Relaxed structures from a DFT study of HBr adsorbed on fluorinated wurtzite ZnO(10-10), with 11.9 F per nm²

They can include metastable forms and reference structures, such as a clean host or a free molecule. Learned potentials proposed many of the starting structures, and made any amorphous part.

A slab (BrF32HO48Zn64), relaxed in r2SCAN+rVV10 with the first 72 atoms held:
146
Lattice="12.9027 0 0 0 10.3924 0 0 0 30" pbc="T T F"
F 0.228 5.084 5
F 6.679 5.086 5.002
F 0.231 10.291 5
F 6.679 10.28 5.001
F 3.348 4.795 5.56
F 9.8 4.792 5.567
F 3.35 9.99 5.565
F 9.803 9.985 5.575
Zn 5.143 0.086 6.165
Zn 11.598 0.092 6.163
Zn 5.142 5.278 6.165
Zn 11.596 5.282 6.166
Zn 1.609 5.006 6.352
Zn 8.059 5.004 6.354
Zn 1.609 10.204 6.354
Zn 8.057 10.197 6.355
O 4.894 1.881 6.752
O 11.345 1.885 6.753
O 4.891 7.072 6.755
O 11.343 7.074 6.755
F 1.657 1.815 6.924
F 8.106 1.809 6.923
F 1.655 7.01 6.924
F 8.105 7.008 6.924
Zn 6.365 2.623 7.646
Zn 12.816 2.628 7.646
O 0.067 4.546 7.565
O 6.515 4.541 7.564
Zn 6.362 7.818 7.645
Zn 12.815 7.821 7.645
O 0.065 9.74 7.562
O 6.511 9.736 7.564
Zn 3.394 2.386 7.68
Zn 9.843 2.387 7.68
Zn 3.392 7.582 7.68
Zn 9.842 7.583 7.68
F 2.96 4.326 7.984
F 9.396 4.321 7.989
F 2.952 9.521 7.987
F 9.393 9.515 7.994
Zn 0.012 5.168 9.414
Zn 6.463 5.165 9.413
Zn 0.011 10.362 9.412
Zn 6.462 10.361 9.413
O 0.015 1.943 9.505
O 6.466 1.941 9.506
O 0.015 7.141 9.506
O 6.466 7.138 9.506
O 3.229 1.921 9.574
O 9.68 1.92 9.573
O 3.228 7.118 9.574
O 9.68 7.115 9.574
Zn 3.212 5.186 9.766
Zn 9.664 5.185 9.766
Zn 3.213 10.382 9.767
Zn 9.664 10.382 9.767
Zn 1.595 2.583 10.441
Zn 4.875 2.57 10.447
Zn 8.046 2.583 10.441
Zn 11.327 2.569 10.447
Zn 1.595 7.781 10.441
Zn 4.876 7.765 10.447
Zn 8.047 7.78 10.441
Zn 11.326 7.766 10.447
O 1.552 4.545 10.519
O 4.884 4.542 10.481
O 8.002 4.544 10.52
O 11.336 4.541 10.481
O 1.551 9.742 10.519
O 4.884 9.737 10.481
O 8.002 9.741 10.52
O 11.336 9.738 10.481
O 1.541 1.956 12.314
O 4.893 1.957 12.346
O 8 1.97 12.312
Zn 4.909 5.179 12.341
Zn 11.362 5.172 12.346
O 11.351 7.149 12.345
O 1.548 7.159 12.315
O 4.898 7.153 12.342
O 8.001 7.16 12.308
Zn 4.911 10.375 12.343
Zn 8.013 0.008 12.37
O 11.346 1.957 12.351
Zn 1.569 5.192 12.377
Zn 8.013 5.198 12.369
Zn 1.562 10.383 12.383
Zn 11.361 10.375 12.35
Zn 3.219 7.805 13.04
Zn 9.67 7.81 13.029
Zn 3.209 2.587 13.052
Zn 9.668 2.6 13.055
O 3.243 4.528 13.189
O 9.681 4.542 13.194
O 3.243 9.741 13.195
O 9.679 9.745 13.189
O 0.011 4.518 13.319
O 6.46 4.555 13.339
O 6.462 9.752 13.341
Zn 6.465 2.584 13.428
Zn 0.015 7.798 13.425
Zn 6.469 7.782 13.424
O 0.003 9.767 13.362
Zn 0.018 2.547 13.458
F 2.929 1.743 14.839
F 9.411 1.738 14.84
F 3.009 6.925 14.817
F 9.415 6.987 14.825
Zn 3.439 4.964 15.077
Zn 9.822 5.032 15.072
Zn 3.406 10.206 15.093
Zn 9.836 10.181 15.088
Zn 6.362 0.045 15.197
Zn 6.37 5.248 15.192
Zn 12.835 5.179 15.17
Zn 12.806 0.046 15.264
O 0.042 1.968 15.343
O 6.526 1.962 15.275
O 0.081 7.104 15.256
O 6.523 7.164 15.274
F 1.674 9.521 15.75
F 1.699 4.424 15.808
F 8.116 4.431 15.878
F 8.112 9.627 15.898
O 11.31 9.579 15.995
O 4.9 4.503 16.082
O 11.296 4.589 16.058
O 4.876 9.694 16.065
Zn 1.642 7.567 16.39
Zn 1.599 2.439 16.547
Zn 8.081 2.435 16.469
Zn 8.06 7.631 16.485
Zn 11.556 7.782 16.559
Zn 5.161 2.712 16.673
Zn 11.59 2.812 16.689
Zn 5.134 7.902 16.656
F 3.367 2.238 17.268
F 9.823 2.25 17.268
F 3.34 7.407 17.261
F 9.793 7.351 17.268
F 6.707 2.531 17.828
F 0.263 3.121 17.781
F 6.67 7.738 17.827
F 0.241 7.78 17.787
H 0.461 9.311 18.325
Br 0.56 0.358 18.565

A slab (BrF32HO48Zn64), relaxed in r2SCAN+rVV10 with the first 72 atoms held:
146
Lattice="12.9027 0 0 0 10.3924 0 0 0 30" pbc="T T F"
F 0.228 5.084 5
F 6.679 5.086 5.002
F 0.231 10.291 5
F 6.679 10.28 5.001
F 3.348 4.795 5.56
F 9.8 4.792 5.567
F 3.35 9.99 5.565
F 9.803 9.985 5.575
Zn 5.143 0.086 6.165
Zn 11.598 0.092 6.163
Zn 5.142 5.278 6.165
Zn 11.596 5.282 6.166
Zn 1.609 5.006 6.352
Zn 8.059 5.004 6.354
Zn 1.609 10.204 6.354
Zn 8.057 10.197 6.355
O 4.894 1.881 6.752
O 11.345 1.885 6.753
O 4.891 7.072 6.755
O 11.343 7.074 6.755
F 1.657 1.815 6.924
F 8.106 1.809 6.923
F 1.655 7.01 6.924
F 8.105 7.008 6.924
Zn 6.365 2.623 7.646
Zn 12.816 2.628 7.646
O 0.067 4.546 7.565
O 6.515 4.541 7.564
Zn 6.362 7.818 7.645
Zn 12.815 7.821 7.645
O 0.065 9.74 7.562
O 6.511 9.736 7.564
Zn 3.394 2.386 7.68
Zn 9.843 2.387 7.68
Zn 3.392 7.582 7.68
Zn 9.842 7.583 7.68
F 2.96 4.326 7.984
F 9.396 4.321 7.989
F 2.952 9.521 7.987
F 9.393 9.515 7.994
Zn 0.012 5.168 9.414
Zn 6.463 5.165 9.413
Zn 0.011 10.362 9.412
Zn 6.462 10.361 9.413
O 0.015 1.943 9.505
O 6.466 1.941 9.506
O 0.015 7.141 9.506
O 6.466 7.138 9.506
O 3.229 1.921 9.574
O 9.68 1.92 9.573
O 3.228 7.118 9.574
O 9.68 7.115 9.574
Zn 3.212 5.186 9.766
Zn 9.664 5.185 9.766
Zn 3.213 10.382 9.767
Zn 9.664 10.382 9.767
Zn 1.595 2.583 10.441
Zn 4.875 2.57 10.447
Zn 8.046 2.583 10.441
Zn 11.327 2.569 10.447
Zn 1.595 7.781 10.441
Zn 4.876 7.765 10.447
Zn 8.047 7.78 10.441
Zn 11.326 7.766 10.447
O 1.552 4.545 10.519
O 4.884 4.542 10.481
O 8.002 4.544 10.52
O 11.336 4.541 10.481
O 1.551 9.742 10.519
O 4.884 9.737 10.481
O 8.002 9.741 10.52
O 11.336 9.738 10.481
O 1.548 1.954 12.317
O 4.894 1.963 12.348
O 8.003 1.97 12.311
Zn 4.896 5.172 12.349
Zn 11.364 5.175 12.345
O 4.895 7.15 12.344
O 11.345 7.149 12.344
O 1.548 7.154 12.312
O 8.002 7.168 12.31
Zn 4.914 10.381 12.341
Zn 11.347 10.381 12.341
Zn 8.018 0.007 12.373
O 11.349 1.962 12.351
Zn 1.577 5.187 12.381
Zn 8.014 5.206 12.365
Zn 1.567 10.38 12.38
Zn 9.669 2.614 13.044
Zn 3.216 7.807 13.043
Zn 9.671 7.811 13.041
Zn 3.211 2.575 13.078
O 3.238 4.516 13.213
O 9.681 4.553 13.192
O 3.251 9.742 13.189
O 9.681 9.747 13.21
O 0.012 4.53 13.327
O 6.463 4.557 13.329
O 12.894 9.743 13.319
O 6.463 9.765 13.344
Zn 6.469 2.587 13.426
Zn 0.014 7.774 13.428
Zn 6.466 7.796 13.417
Zn 0.025 2.561 13.451
F 9.42 1.768 14.833
F 2.955 6.908 14.804
F 9.432 6.982 14.837
F 2.954 1.73 14.875
Zn 3.402 4.955 15.111
Zn 9.828 5.027 15.075
Zn 3.409 10.188 15.098
Zn 9.846 10.212 15.103
Zn 12.814 0.046 15.178
Zn 6.355 0.055 15.204
Zn 12.813 5.177 15.187
Zn 6.386 5.277 15.166
O 0.065 1.957 15.323
O 6.52 1.974 15.279
O 0.039 7.104 15.275
O 6.544 7.189 15.267
F 1.65 9.461 15.61
F 1.665 4.417 15.864
F 8.115 4.434 15.874
F 8.119 9.656 15.902
O 11.332 9.688 16.048
O 11.289 4.522 16.053
O 4.914 4.568 16.072
O 4.88 9.679 16.067
Zn 1.634 7.566 16.386
Zn 8.076 2.438 16.467
Zn 8.07 7.657 16.483
Zn 1.588 2.397 16.593
Zn 11.575 7.878 16.585
Zn 11.56 2.739 16.659
Zn 5.186 2.782 16.668
Zn 5.139 7.887 16.66
F 3.342 7.372 17.238
F 9.8 2.19 17.273
F 3.385 2.425 17.289
F 9.809 7.428 17.271
F 6.714 2.569 17.834
F 0.178 2.855 17.837
F 6.68 7.733 17.827
F 0.269 7.922 17.778
H 0.934 9.438 18.33
Br 1.843 0.163 18.518

A slab (BrF32HO48Zn64), relaxed in r2SCAN+rVV10 with the first 72 atoms held:
146
Lattice="12.9027 0 0 0 10.3924 0 0 0 30" pbc="T T F"
F 0.228 5.084 5
F 6.679 5.086 5.002
F 0.231 10.291 5
F 6.679 10.28 5.001
F 3.348 4.795 5.56
F 9.8 4.792 5.567
F 3.35 9.99 5.565
F 9.803 9.985 5.575
Zn 5.143 0.086 6.165
Zn 11.598 0.092 6.163
Zn 5.142 5.278 6.165
Zn 11.596 5.282 6.166
Zn 1.609 5.006 6.352
Zn 8.059 5.004 6.354
Zn 1.609 10.204 6.354
Zn 8.057 10.197 6.355
O 4.894 1.881 6.752
O 11.345 1.885 6.753
O 4.891 7.072 6.755
O 11.343 7.074 6.755
F 1.657 1.815 6.924
F 8.106 1.809 6.923
F 1.655 7.01 6.924
F 8.105 7.008 6.924
Zn 6.365 2.623 7.646
Zn 12.816 2.628 7.646
O 0.067 4.546 7.565
O 6.515 4.541 7.564
Zn 6.362 7.818 7.645
Zn 12.815 7.821 7.645
O 0.065 9.74 7.562
O 6.511 9.736 7.564
Zn 3.394 2.386 7.68
Zn 9.843 2.387 7.68
Zn 3.392 7.582 7.68
Zn 9.842 7.583 7.68
F 2.96 4.326 7.984
F 9.396 4.321 7.989
F 2.952 9.521 7.987
F 9.393 9.515 7.994
Zn 0.012 5.168 9.414
Zn 6.463 5.165 9.413
Zn 0.011 10.362 9.412
Zn 6.462 10.361 9.413
O 0.015 1.943 9.505
O 6.466 1.941 9.506
O 0.015 7.141 9.506
O 6.466 7.138 9.506
O 3.229 1.921 9.574
O 9.68 1.92 9.573
O 3.228 7.118 9.574
O 9.68 7.115 9.574
Zn 3.212 5.186 9.766
Zn 9.664 5.185 9.766
Zn 3.213 10.382 9.767
Zn 9.664 10.382 9.767
Zn 1.595 2.583 10.441
Zn 4.875 2.57 10.447
Zn 8.046 2.583 10.441
Zn 11.327 2.569 10.447
Zn 1.595 7.781 10.441
Zn 4.876 7.765 10.447
Zn 8.047 7.78 10.441
Zn 11.326 7.766 10.447
O 1.552 4.545 10.519
O 4.884 4.542 10.481
O 8.002 4.544 10.52
O 11.336 4.541 10.481
O 1.551 9.742 10.519
O 4.884 9.737 10.481
O 8.002 9.741 10.52
O 11.336 9.738 10.481
O 1.551 1.972 12.31
O 4.893 1.951 12.341
O 7.999 1.952 12.308
O 11.347 1.952 12.342
Zn 4.892 5.181 12.343
Zn 11.364 5.189 12.336
O 1.553 7.16 12.31
O 4.896 7.155 12.349
O 8.004 7.152 12.314
O 11.343 7.162 12.348
Zn 4.915 10.368 12.347
Zn 11.349 10.367 12.349
Zn 1.573 0.008 12.367
Zn 1.563 5.197 12.38
Zn 8.016 5.188 12.377
Zn 8.024 10.38 12.382
Zn 3.223 2.606 13.048
Zn 9.663 2.591 13.047
Zn 3.219 7.805 13.047
Zn 9.662 7.784 13.078
O 3.226 4.543 13.215
O 9.701 4.532 13.178
O 3.235 9.743 13.201
O 9.69 9.724 13.223
O 6.444 4.549 13.317
O 6.463 9.726 13.334
O 0.016 9.752 13.325
Zn 0.014 2.603 13.405
Zn 6.468 2.58 13.426
O 0 4.575 13.36
Zn 0.021 7.781 13.421
Zn 6.475 7.757 13.446
F 9.422 1.742 14.829
F 2.959 1.762 14.833
F 2.968 6.947 14.831
F 9.403 6.908 14.855
Zn 3.394 4.997 15.111
Zn 9.863 4.967 15.067
Zn 3.396 10.21 15.091
Zn 9.847 10.186 15.121
Zn 6.368 0.013 15.191
Zn 12.846 0.088 15.154
Zn 6.357 5.223 15.184
Zn 12.783 5.25 15.224
O 6.501 1.929 15.26
O 0.074 2.006 15.261
O 6.53 7.136 15.306
O 0.071 7.17 15.275
F 8.104 4.284 15.648
F 1.653 4.465 15.903
F 1.667 9.628 15.867
F 8.116 9.602 15.873
O 4.877 4.468 16.056
O 11.299 4.518 16.13
O 4.865 9.691 16.055
O 11.368 9.795 16.071
Zn 8.042 2.406 16.481
Zn 1.602 2.463 16.482
Zn 1.637 7.628 16.46
Zn 5.123 2.666 16.631
Zn 11.578 2.683 16.633
Zn 8.066 7.595 16.552
Zn 11.658 8.008 16.647
Zn 5.135 7.907 16.653
F 9.859 7.614 17.242
F 3.33 2.219 17.267
F 9.793 2.21 17.259
F 3.36 7.384 17.266
F 6.642 2.451 17.818
F 0.207 2.558 17.82
F 0.271 7.768 17.826
F 6.651 7.842 17.849
H 9.828 5.089 18.155
Br 8.478 5.186 18.612

A slab (BrF32HO48Zn64), relaxed in r2SCAN+rVV10 with the first 72 atoms held:
146
Lattice="12.9027 0 0 0 10.3924 0 0 0 30" pbc="T T F"
F 0.228 5.084 5
F 6.679 5.086 5.002
F 0.231 10.291 5
F 6.679 10.28 5.001
F 3.348 4.795 5.56
F 9.8 4.792 5.567
F 3.35 9.99 5.565
F 9.803 9.985 5.575
Zn 5.143 0.086 6.165
Zn 11.598 0.092 6.163
Zn 5.142 5.278 6.165
Zn 11.596 5.282 6.166
Zn 1.609 5.006 6.352
Zn 8.059 5.004 6.354
Zn 1.609 10.204 6.354
Zn 8.057 10.197 6.355
O 4.894 1.881 6.752
O 11.345 1.885 6.753
O 4.891 7.072 6.755
O 11.343 7.074 6.755
F 1.657 1.815 6.924
F 8.106 1.809 6.923
F 1.655 7.01 6.924
F 8.105 7.008 6.924
Zn 6.365 2.623 7.646
Zn 12.816 2.628 7.646
O 0.067 4.546 7.565
O 6.515 4.541 7.564
Zn 6.362 7.818 7.645
Zn 12.815 7.821 7.645
O 0.065 9.74 7.562
O 6.511 9.736 7.564
Zn 3.394 2.386 7.68
Zn 9.843 2.387 7.68
Zn 3.392 7.582 7.68
Zn 9.842 7.583 7.68
F 2.96 4.326 7.984
F 9.396 4.321 7.989
F 2.952 9.521 7.987
F 9.393 9.515 7.994
Zn 0.012 5.168 9.414
Zn 6.463 5.165 9.413
Zn 0.011 10.362 9.412
Zn 6.462 10.361 9.413
O 0.015 1.943 9.505
O 6.466 1.941 9.506
O 0.015 7.141 9.506
O 6.466 7.138 9.506
O 3.229 1.921 9.574
O 9.68 1.92 9.573
O 3.228 7.118 9.574
O 9.68 7.115 9.574
Zn 3.212 5.186 9.766
Zn 9.664 5.185 9.766
Zn 3.213 10.382 9.767
Zn 9.664 10.382 9.767
Zn 1.595 2.583 10.441
Zn 4.875 2.57 10.447
Zn 8.046 2.583 10.441
Zn 11.327 2.569 10.447
Zn 1.595 7.781 10.441
Zn 4.876 7.765 10.447
Zn 8.047 7.78 10.441
Zn 11.326 7.766 10.447
O 1.552 4.545 10.519
O 4.884 4.542 10.481
O 8.002 4.544 10.52
O 11.336 4.541 10.481
O 1.551 9.742 10.519
O 4.884 9.737 10.481
O 8.002 9.741 10.52
O 11.336 9.738 10.481
O 1.56 1.946 12.314
O 4.88 1.963 12.33
O 7.997 1.959 12.305
Zn 8.025 5.228 12.338
Zn 11.378 5.172 12.345
O 1.569 7.135 12.337
O 4.915 7.137 12.308
O 11.339 7.14 12.316
O 8.026 7.183 12.308
Zn 4.852 10.387 12.346
Zn 11.323 10.383 12.34
O 11.334 1.965 12.357
Zn 1.593 5.164 12.406
Zn 4.85 5.167 12.361
Zn 1.6 10.366 12.399
Zn 8.017 10.391 12.371
Zn 9.659 2.628 13.037
Zn 3.209 2.56 13.116
Zn 3.234 7.798 13.052
Zn 9.694 7.8 13.081
O 9.675 4.562 13.176
O 9.664 9.744 13.239
O 0.019 4.511 13.339
O 3.239 4.501 13.332
O 6.462 4.517 13.261
Zn 6.463 7.838 13.346
O 3.26 9.721 13.277
O 12.884 9.749 13.275
Zn 6.454 2.554 13.393
Zn 0 7.779 13.416
O 6.43 9.813 13.355
Zn 0.029 2.542 13.45
F 3.105 1.598 14.823
F 9.271 1.782 14.807
F 3.489 7.014 14.82
F 9.531 6.966 14.868
Zn 6.548 5.319 14.996
Zn 9.83 5.018 15.068
Zn 9.802 10.255 15.124
Zn 6.308 0.122 15.168
Zn 3.37 4.96 15.241
Zn 12.682 5.221 15.175
O 12.688 7.143 15.224
O 6.655 7.222 15.16
Zn 12.829 10.36 15.154
O 0.128 1.895 15.299
O 6.387 2.049 15.305
Zn 3.252 10.062 15.271
F 1.537 9.131 15.451
F 8.12 4.392 15.858
O 11.254 4.351 15.997
F 1.603 5.28 16.003
O 4.948 9.43 16.049
F 8.039 9.802 15.959
O 5.054 5.066 16.148
O 11.295 9.812 16.09
Zn 8.036 2.421 16.472
Zn 4.992 7.194 16.482
Zn 1.411 7.349 16.525
Zn 7.929 7.773 16.521
Zn 11.559 2.598 16.638
Zn 5.224 3.178 16.616
Zn 11.44 7.969 16.596
Zn 1.593 2.17 16.652
F 3.231 3.298 16.653
H 4.842 9.704 16.975
F 9.758 2.089 17.245
F 3.19 7.355 17.27
F 9.637 7.632 17.307
F 6.434 7.633 17.747
Br 2.643 0.353 17.778
F 0.166 2.747 17.824
F 6.642 2.719 17.815
F 0.018 7.653 17.814
